Relaxed structures: F-43m GaAs(110) on R-3m B(11-20)

3 cells of GaAs(110) on 2 of B(11-20), with [1-12] along [2-201]; the film is strained by +4.4% and +0.1% in the plane and −0.6% along its normal. The learned potential PET-MAD placed the film on the substrate, for up to three pairs of terminations. DFT then relaxed up to 6 Å on each side of the interface, with the rest of the substrate held and the rest of the film rigid, and the same atoms of each slab alone.

The interface (36 As, 168 B and 36 Ga atoms), relaxed in r2SCAN+rVV10:
240
Lattice="0.2787 7.0191 0 -10.0747 0 0 0 0 53.76" pbc="T T F"
B -9.24 3.04 6.723
B -4.202 3.04 6.723
B -5.589 3.967 6.717
B -0.551 3.967 6.717
B -5.591 2.414 7.242
B -0.554 2.414 7.242
B -9.243 4.593 7.245
B -4.206 4.593 7.245
B -8.22 3.441 8.038
B -3.183 3.441 8.038
B -6.607 3.571 8.035
B -1.57 3.571 8.035
B -9.158 1.841 8.073
B -4.12 1.841 8.073
B -5.671 5.17 8.069
B -0.634 5.17 8.069
B -8.306 0.564 8.915
B -3.269 0.564 8.915
B -5.717 2.305 8.916
B -0.68 2.305 8.916
B -9.111 4.705 8.92
B -4.074 4.705 8.92
B -6.525 6.45 8.917
B -1.488 6.45 8.917
B -6.717 1.127 9.532
B -1.68 1.127 9.532
B -9.2 2.989 9.467
B -4.162 2.989 9.467
B -5.628 4.022 9.46
B -0.591 4.022 9.46
B -8.111 5.889 9.53
B -3.073 5.889 9.53
B -9.234 0.085 10.418
B -4.197 0.085 10.418
B -8.213 1.534 10.418
B -3.176 1.534 10.418
B -6.617 5.478 10.42
B -1.58 5.478 10.42
B -5.596 6.931 10.421
B -0.558 6.931 10.421
B -6.703 1.17 11.29
B -1.665 1.17 11.29
B -8.13 5.848 11.286
B -3.092 5.848 11.286
B -9.216 2.991 11.414
B -4.178 2.991 11.414
B -5.617 4.028 11.414
B -0.58 4.028 11.414
B -8.275 0.519 11.853
B -3.238 0.519 11.853
B -6.558 6.5 11.853
B -1.52 6.5 11.853
B -5.74 2.331 11.986
B -0.703 2.331 11.986
B -9.093 4.688 11.986
B -4.056 4.688 11.986
B -9.252 1.96 12.857
B -4.215 1.96 12.857
B -8.246 3.439 12.857
B -3.209 3.439 12.857
B -6.587 3.58 12.857
B -1.55 3.58 12.857
B -5.581 5.06 12.857
B -0.544 5.06 12.857
B -5.74 2.331 13.729
B -0.703 2.331 13.729
B -9.093 4.688 13.729
B -4.056 4.688 13.729
B -8.275 0.519 13.862
B -3.238 0.519 13.862
B -6.558 6.5 13.862
B -1.52 6.5 13.862
B -9.216 2.991 14.301
B -4.178 2.991 14.301
B -5.617 4.028 14.301
B -0.58 4.028 14.301
B -6.713 1.179 14.434
B -1.676 1.179 14.434
B -8.12 5.84 14.434
B -3.082 5.84 14.434
B -9.245 0.07 15.306
B -4.208 0.07 15.306
B -8.239 1.55 15.306
B -3.202 1.55 15.306
B -6.594 5.469 15.306
B -1.557 5.469 15.306
B -5.588 6.949 15.306
B -0.551 6.949 15.306
B -6.713 1.179 16.177
B -1.676 1.179 16.177
B -8.12 5.84 16.177
B -3.082 5.84 16.177
B -9.216 2.991 16.31
B -4.178 2.991 16.31
B -5.617 4.028 16.31
B -0.58 4.028 16.31
B -8.275 0.519 16.749
B -3.238 0.519 16.749
B -6.558 6.5 16.749
B -1.52 6.5 16.749
B -5.74 2.331 16.883
B -0.703 2.331 16.883
B -9.093 4.688 16.883
B -4.056 4.688 16.883
B -9.252 1.96 17.753
B -4.215 1.96 17.753
B -8.246 3.439 17.753
B -3.209 3.439 17.753
B -6.587 3.58 17.753
B -1.55 3.58 17.753
B -5.581 5.06 17.753
B -0.544 5.06 17.753
B -5.74 2.331 18.625
B -0.703 2.331 18.625
B -9.093 4.688 18.625
B -4.056 4.688 18.625
B -8.275 0.519 18.758
B -3.238 0.519 18.758
B -6.558 6.5 18.758
B -1.52 6.5 18.758
B -9.211 2.992 19.2
B -4.173 2.994 19.197
B -5.617 4.021 19.212
B -0.582 4.023 19.192
B -6.703 1.173 19.342
B -1.674 1.168 19.301
B -8.126 5.845 19.336
B -3.092 5.85 19.335
B -9.235 0.076 20.201
B -4.219 0.08 20.193
B -8.211 1.525 20.202
B -3.195 1.566 20.182
B -6.615 5.482 20.206
B -1.577 5.479 20.194
B -5.602 6.938 20.21
B -0.547 6.95 20.185
B -1.677 1.172 21.025
B -6.705 1.141 21.116
B -8.126 5.867 21.1
B -3.099 5.873 21.083
B -9.215 2.992 21.182
B -4.178 3.014 21.235
B -5.614 4.002 21.214
B -0.598 4.015 21.166
B -8.303 0.555 21.698
B -3.271 0.594 21.651
B -0.69 2.316 21.704
B -6.541 6.447 21.709
B -1.507 6.465 21.661
B -5.723 2.291 21.838
B -9.113 4.704 21.769
B -4.076 4.73 21.795
B -9.183 1.838 22.543
B -0.639 5.106 22.544
B -4.144 1.957 22.648
B -8.247 3.435 22.629
B -1.604 3.557 22.58
B -5.657 5.139 22.559
B -3.232 3.501 22.682
B -6.591 3.553 22.67
B -0.686 2.191 23.453
B -9.28 4.638 23.468
B -4.15 4.783 23.543
Ga -2.106 0.612 23.59
B -5.648 2.31 23.61
B -0.653 3.921 23.925
B -9.255 2.946 23.968
B -5.694 4.107 24.044
B -4.201 3.13 24.113
As -3.454 6.359 24.786
Ga -5.954 0.618 24.878
Ga -8.686 5.369 25.228
As -0.407 2.687 25.574
As -6.396 5.194 25.599
As -3.545 3.208 26.681
Ga -2.66 5.54 26.916
As -6.912 1.345 27.097
As -0.081 5.907 27.078
Ga -9.352 1.093 27.346
Ga -5.895 3.591 27.329
Ga -2.783 2.221 28.894
As -3.362 6.878 28.936
Ga -6.127 0.031 29.019
Ga -9.298 4.691 29.039
As -0.261 2.414 29.101
As -6.83 4.777 29.177
Ga -9.468 1.134 31.015
As -6.966 1.16 31.014
Ga -6.016 3.474 31.015
As -3.515 3.5 31.014
Ga -2.565 5.814 31.015
As -0.064 5.839 31.014
Ga -2.705 2.304 33
As -0.203 2.33 32.999
Ga -9.328 4.644 33
As -6.827 4.669 32.999
Ga -5.877 6.984 33
As -3.375 7.009 32.999
Ga -9.468 1.134 34.985
As -6.966 1.16 34.984
Ga -6.016 3.474 34.985
As -3.515 3.5 34.984
Ga -2.565 5.814 34.985
As -0.064 5.839 34.984
Ga -2.705 2.304 36.97
As -0.203 2.33 36.969
Ga -9.328 4.644 36.97
As -6.827 4.669 36.969
Ga -5.877 6.984 36.97
As -3.375 7.009 36.969
Ga -9.468 1.134 38.955
As -6.966 1.16 38.954
Ga -6.016 3.474 38.955
As -3.515 3.5 38.954
Ga -2.565 5.814 38.955
As -0.064 5.839 38.954
Ga -2.705 2.304 40.94
As -0.203 2.33 40.939
Ga -9.328 4.644 40.94
As -6.827 4.669 40.939
Ga -5.877 6.984 40.94
As -3.375 7.009 40.939
Ga -9.458 1.126 42.914
As -6.951 1.141 42.935
Ga -6.007 3.466 42.914
As -3.499 3.481 42.935
Ga -2.556 5.806 42.914
As -0.048 5.821 42.935
As -3.66 0.003 44.905
As -0.209 2.343 44.905
As -6.833 4.683 44.905
Ga -2.709 2.317 44.98
Ga -9.332 4.657 44.98
Ga -5.881 6.996 44.98
Ga -9.24 0.804 46.469
Ga -5.789 3.144 46.469
Ga -2.338 5.483 46.469
As -6.866 1.015 47.108
As -3.415 3.355 47.108
As 0.036 5.695 47.108

The strained slab of F-43m GaAs(110) alone (36 As and 36 Ga atoms), relaxed in r2SCAN+rVV10:
72
Lattice="0.2787 7.0191 0 -10.0747 0 0 0 0 35.84" pbc="T T F"
As -0.088 2.213 6.801
As -6.714 4.554 6.802
As -3.262 6.895 6.803
Ga -2.459 1.997 7.453
Ga -9.084 4.335 7.453
Ga -5.633 6.675 7.454
Ga -9.457 1.177 8.923
Ga -6.006 3.517 8.924
Ga -2.555 5.857 8.924
As -6.958 1.204 9
As -3.507 3.543 8.999
As -0.056 5.883 8.999
As -3.628 0.001 10.96
Ga -2.682 2.324 10.988
As -0.176 2.34 10.959
Ga -9.306 4.663 10.988
As -6.8 4.68 10.96
Ga -5.854 7.003 10.988
Ga -9.451 1.16 12.959
As -6.949 1.186 12.959
Ga -6 3.5 12.959
As -3.498 3.526 12.959
Ga -2.549 5.84 12.959
As -0.047 5.865 12.959
As -3.637 0.016 14.944
Ga -2.688 2.33 14.944
As -0.186 2.356 14.944
Ga -9.311 4.67 14.944
As -6.81 4.695 14.944
Ga -5.86 7.01 14.944
Ga -9.451 1.16 16.929
As -6.949 1.186 16.928
Ga -6 3.5 16.929
As -3.498 3.526 16.928
Ga -2.549 5.84 16.929
As -0.047 5.865 16.928
As -3.637 0.016 18.913
Ga -2.688 2.33 18.914
As -0.186 2.356 18.913
Ga -9.311 4.67 18.914
As -6.81 4.695 18.913
Ga -5.86 7.01 18.914
Ga -9.451 1.16 20.899
As -6.949 1.186 20.898
Ga -6 3.5 20.899
As -3.498 3.526 20.898
Ga -2.549 5.84 20.899
As -0.047 5.865 20.898
As -3.637 0.016 22.883
Ga -2.688 2.33 22.884
As -0.186 2.356 22.883
Ga -9.311 4.67 22.884
As -6.81 4.695 22.883
Ga -5.86 7.01 22.884
Ga -9.441 1.152 24.858
As -6.934 1.167 24.879
Ga -5.99 3.492 24.858
As -3.482 3.507 24.879
Ga -2.539 5.832 24.858
As -0.031 5.847 24.879
As -3.643 0.029 26.849
As -0.192 2.369 26.849
As -6.816 4.708 26.849
Ga -6.143 0.003 26.925
Ga -2.692 2.343 26.925
Ga -9.315 4.683 26.925
Ga -9.223 0.83 28.413
Ga -5.772 3.17 28.413
Ga -2.321 5.509 28.413
As -6.849 1.041 29.052
As -3.398 3.381 29.052
As 0.053 5.721 29.052
